Relaxed structures from a DFT study of these cases:
- a parallel bilayer of H-MoTe2 in AbA BcB stacking; under a vertical pressure of 4 GPa, sites lettered from the bottom, anions in capitals
- a parallel bilayer of H-MoTe2 midway between AbA BcB and AbA CaC stacking; under a vertical pressure of 4 GPa, sites lettered from the bottom, anions in capitals
- a parallel bilayer of H-MoTe2 in AbA AbA stacking; under a vertical pressure of 4 GPa, sites lettered from the bottom, anions in capitals
- a parallel bilayer of H-MoTe2 sliding from AbA BcB to AbA CaC stacking; under a vertical pressure of 4 GPa, sites lettered from the bottom, anions in capitals
- a parallel bilayer of H-MoTe2 with its upper layer shifted 1/6 of the cell's long diagonal from AbA AbA stacking; under a vertical pressure of 4 GPa, sites lettered from the bottom, anions in capitals
- a parallel bilayer of H-MoTe2 with its upper layer shifted 5/12 of the cell's long diagonal from AbA AbA stacking; under a vertical pressure of 4 GPa, sites lettered from the bottom, anions in capitals

They can include metastable forms, forms that only their symmetry keeps from distorting, and reference structures, such as a clean host or a free molecule. Many lattices were held, and may come from another functional.

A free-standing sheet (2 Mo and 4 Te atoms), relaxed in r2SCAN+rVV10 under a vertical pressure of 4 GPa:
6
Lattice="3.0624 -1.7681 0 3.0624 1.7681 0 0 0 25" pbc="T T F"
Te 0 0 7.04
Mo 2.042 0 8.819
Te 0 0 10.604
Te 0 0 14.396
Mo 2.042 0 16.181
Te 0 0 17.96

A free-standing sheet (2 Mo and 4 Te atoms), relaxed in r2SCAN+rVV10 with the layers' lateral shift held under a vertical pressure of 4 GPa:
6
Lattice="3.0624 -1.7681 0 3.0624 1.7681 0 0 0 25" pbc="T T F"
Te 0.012 0 7.182
Mo 2.043 0 8.961
Te 6.112 0 10.745
Te 1.034 0 14.255
Mo 3.061 0 16.039
Te 1.009 0 17.818

A free-standing sheet (2 Mo and 4 Te atoms), relaxed in r2SCAN+rVV10 under a vertical pressure of 4 GPa:
6
Lattice="3.0624 -1.7681 0 3.0624 1.7681 0 0 0 25" pbc="T T F"
Te 0 0 7.371
Mo 2.042 0 9.148
Te 0 0 10.933
Te 2.042 0 14.069
Mo 4.083 0 15.849
Te 2.042 0 17.629

A free-standing sheet (2 Mo and 4 Te atoms), relaxed in r2SCAN+rVV10 with the layers' lateral shift held under a vertical pressure of 4 GPa:
6
Lattice="3.0624 -1.7681 0 3.0624 1.7681 0 0 0 25" pbc="T T F"
Te 6.12 0 7.338
Mo 2.042 0 9.116
Te 0.005 0 10.9
Te 2.547 0 14.101
Mo 4.594 0 15.882
Te 2.556 0 17.662

A free-standing sheet (2 Mo and 4 Te atoms), relaxed in r2SCAN+rVV10 with the layers' lateral shift held under a vertical pressure of 4 GPa:
6
Lattice="3.0624 -1.7681 0 3.0624 1.7681 0 0 0 25" pbc="T T F"
Te 6.124 0 7.31
Mo 2.042 0 9.089
Te 0 0 10.871
Te 3.063 0 14.129
Mo 5.105 0 15.911
Te 3.062 0 17.69

A free-standing sheet (1 Mo and 2 Te atoms), relaxed in r2SCAN+rVV10:
3
Lattice="3.041 -1.7681 0 3.041 1.7681 0 0 0 18" pbc="T T F"
Te 6.081 0 7.198
Mo 2.029 0 9
Te 6.081 0 10.802

A free-standing sheet (1 Mo and 2 Te atoms), relaxed in r2SCAN+rVV10:
3
Lattice="3.0839 -1.7681 0 3.0839 1.7681 0 0 0 18" pbc="T T F"
Te 0.001 0 7.207
Mo 2.054 0 9
Te 0.001 0 10.793

A free-standing sheet (2 Mo and 4 Te atoms), relaxed in rev-vdW-DF2 under a vertical pressure of 4 GPa:
6
Lattice="3.0509 -1.7614 0 3.0509 1.7614 0 0 0 25" pbc="T T F"
Te 0 0 7.036
Mo 2.034 0 8.832
Te 0 0 10.635
Te 0 0 14.365
Mo 2.034 0 16.168
Te 0 0 17.964

A free-standing sheet (2 Mo and 4 Te atoms), relaxed in rev-vdW-DF2 with the layers' lateral shift held under a vertical pressure of 4 GPa:
6
Lattice="3.0509 -1.7614 0 3.0509 1.7614 0 0 0 25" pbc="T T F"
Te 0.013 0 7.18
Mo 2.035 0 8.975
Te 6.087 0 10.778
Te 1.031 0 14.222
Mo 3.05 0 16.024
Te 1.005 0 17.82

A free-standing sheet (2 Mo and 4 Te atoms), relaxed in rev-vdW-DF2 under a vertical pressure of 4 GPa:
6
Lattice="3.0509 -1.7614 0 3.0509 1.7614 0 0 0 25" pbc="T T F"
Te 0 0 7.381
Mo 2.034 0 9.174
Te 0 0 10.978
Te 2.034 0 14.025
Mo 4.068 0 15.823
Te 2.034 0 17.62

A free-standing sheet (2 Mo and 4 Te atoms), relaxed in rev-vdW-DF2 with the layers' lateral shift held under a vertical pressure of 4 GPa:
6
Lattice="3.0509 -1.7614 0 3.0509 1.7614 0 0 0 25" pbc="T T F"
Te 6.096 0 7.345
Mo 2.034 0 9.139
Te 0.006 0 10.942
Te 2.537 0 14.06
Mo 4.577 0 15.859
Te 2.547 0 17.656

A free-standing sheet (2 Mo and 4 Te atoms), relaxed in rev-vdW-DF2 with the layers' lateral shift held under a vertical pressure of 4 GPa:
6
Lattice="3.0509 -1.7614 0 3.0509 1.7614 0 0 0 25" pbc="T T F"
Te 6.101 0 7.314
Mo 2.034 0 9.109
Te 0.001 0 10.91
Te 3.052 0 14.09
Mo 5.085 0 15.891
Te 3.05 0 17.686

A free-standing sheet (1 Mo and 2 Te atoms), relaxed in rev-vdW-DF2:
3
Lattice="3.0295 -1.7614 0 3.0295 1.7614 0 0 0 18" pbc="T T F"
Te 6.058 0 7.18
Mo 2.022 0 9
Te 6.058 0 10.82

A free-standing sheet (1 Mo and 2 Te atoms), relaxed in rev-vdW-DF2:
3
Lattice="3.0722 -1.7614 0 3.0722 1.7614 0 0 0 18" pbc="T T F"
Te 0.001 0 7.189
Mo 2.046 0 9
Te 0.001 0 10.811

A free-standing sheet (2 Mo and 4 Te atoms), relaxed in optB86b-vdW under a vertical pressure of 4 GPa:
6
Lattice="3.047 -1.7592 0 3.047 1.7592 0 0 0 25" pbc="T T F"
Te 0 0 7.033
Mo 2.031 0 8.83
Te 0 0 10.634
Te 0 0 14.366
Mo 2.031 0 16.17
Te 0 0 17.967

A free-standing sheet (2 Mo and 4 Te atoms), relaxed in optB86b-vdW with the layers' lateral shift held under a vertical pressure of 4 GPa:
6
Lattice="3.047 -1.7592 0 3.047 1.7592 0 0 0 25" pbc="T T F"
Te 0.013 0 7.177
Mo 2.033 0 8.973
Te 6.08 0 10.777
Te 1.029 0 14.224
Mo 3.046 0 16.026
Te 1.004 0 17.823

A free-standing sheet (2 Mo and 4 Te atoms), relaxed in optB86b-vdW under a vertical pressure of 4 GPa:
6
Lattice="3.047 -1.7592 0 3.047 1.7592 0 0 0 25" pbc="T T F"
Te 0 0 7.378
Mo 2.031 0 9.172
Te 0 0 10.977
Te 2.031 0 14.026
Mo 4.063 0 15.825
Te 2.031 0 17.623

A free-standing sheet (2 Mo and 4 Te atoms), relaxed in optB86b-vdW with the layers' lateral shift held under a vertical pressure of 4 GPa:
6
Lattice="3.047 -1.7592 0 3.047 1.7592 0 0 0 25" pbc="T T F"
Te 6.088 0 7.341
Mo 2.031 0 9.136
Te 0.006 0 10.94
Te 2.534 0 14.062
Mo 4.571 0 15.862
Te 2.544 0 17.659

A free-standing sheet (2 Mo and 4 Te atoms), relaxed in optB86b-vdW with the layers' lateral shift held under a vertical pressure of 4 GPa:
6
Lattice="3.047 -1.7592 0 3.047 1.7592 0 0 0 25" pbc="T T F"
Te 6.093 0 7.31
Mo 2.032 0 9.106
Te 0.001 0 10.908
Te 3.048 0 14.092
Mo 5.079 0 15.894
Te 3.046 0 17.69

A free-standing sheet (1 Mo and 2 Te atoms), relaxed in optB86b-vdW:
3
Lattice="3.0257 -1.7592 0 3.0257 1.7592 0 0 0 18" pbc="T T F"
Te 6.05 0 7.179
Mo 2.019 0 9
Te 6.05 0 10.821

A free-standing sheet (1 Mo and 2 Te atoms), relaxed in optB86b-vdW:
3
Lattice="3.0684 -1.7592 0 3.0684 1.7592 0 0 0 18" pbc="T T F"
Te 0.001 0 7.188
Mo 2.043 0 9
Te 0.001 0 10.812

A free-standing sheet (2 Mo and 4 Te atoms), relaxed in LDA under a vertical pressure of 4 GPa:
6
Lattice="3.0005 -1.7324 0 3.0005 1.7324 0 0 0 25" pbc="T T F"
Te 0 0 7.073
Mo 2 0 8.856
Te 0 0 10.645
Te 0 0 14.355
Mo 2 0 16.144
Te 0 0 17.927

A free-standing sheet (2 Mo and 4 Te atoms), relaxed in LDA with the layers' lateral shift held under a vertical pressure of 4 GPa:
6
Lattice="3.0005 -1.7324 0 3.0005 1.7324 0 0 0 25" pbc="T T F"
Te 0.012 0 7.226
Mo 2.001 0 9.008
Te 5.988 0 10.797
Te 1.012 0 14.203
Mo 3 0 15.992
Te 0.989 0 17.774

A free-standing sheet (2 Mo and 4 Te atoms), relaxed in LDA under a vertical pressure of 4 GPa:
6
Lattice="3.0005 -1.7324 0 3.0005 1.7324 0 0 0 25" pbc="T T F"
Te 0 0 7.442
Mo 2 0 9.222
Te 0 0 11.014
Te 2 0 13.989
Mo 4.001 0 15.774
Te 2 0 17.558

A free-standing sheet (2 Mo and 4 Te atoms), relaxed in LDA with the layers' lateral shift held under a vertical pressure of 4 GPa:
6
Lattice="3.0005 -1.7324 0 3.0005 1.7324 0 0 0 25" pbc="T T F"
Te 5.995 0 7.403
Mo 2 0 9.184
Te 0.006 0 10.974
Te 2.495 0 14.028
Mo 4.502 0 15.814
Te 2.505 0 17.597

A free-standing sheet (2 Mo and 4 Te atoms), relaxed in LDA with the layers' lateral shift held under a vertical pressure of 4 GPa:
6
Lattice="3.0005 -1.7324 0 3.0005 1.7324 0 0 0 25" pbc="T T F"
Te 6 0 7.369
Mo 2.001 0 9.151
Te 0.001 0 10.939
Te 3.002 0 14.061
Mo 5.001 0 15.849
Te 2.999 0 17.631

A free-standing sheet (1 Mo and 2 Te atoms), relaxed in LDA:
3
Lattice="2.9795 -1.7324 0 2.9795 1.7324 0 0 0 18" pbc="T T F"
Te 5.958 0 7.195
Mo 1.989 0 9
Te 5.958 0 10.805

A free-standing sheet (1 Mo and 2 Te atoms), relaxed in LDA:
3
Lattice="3.0215 -1.7324 0 3.0215 1.7324 0 0 0 18" pbc="T T F"
Te 0.001 0 7.204
Mo 2.012 0 9
Te 0.001 0 10.796

A free-standing sheet (2 Mo and 4 Te atoms), relaxed in r2SCAN+rVV10 with the layers' lateral shift held under a vertical pressure of 4 GPa:
6
Lattice="3.0624 -1.7681 0 3.0624 1.7681 0 0 0 25" pbc="T T F"
Te 3.062 1.757 7.256
Mo 2.042 -0.001 9.035
Te 3.063 -1.755 10.818
Te 3.063 0.429 14.182
Mo 5.104 0.443 15.965
Te 3.062 0.453 17.744
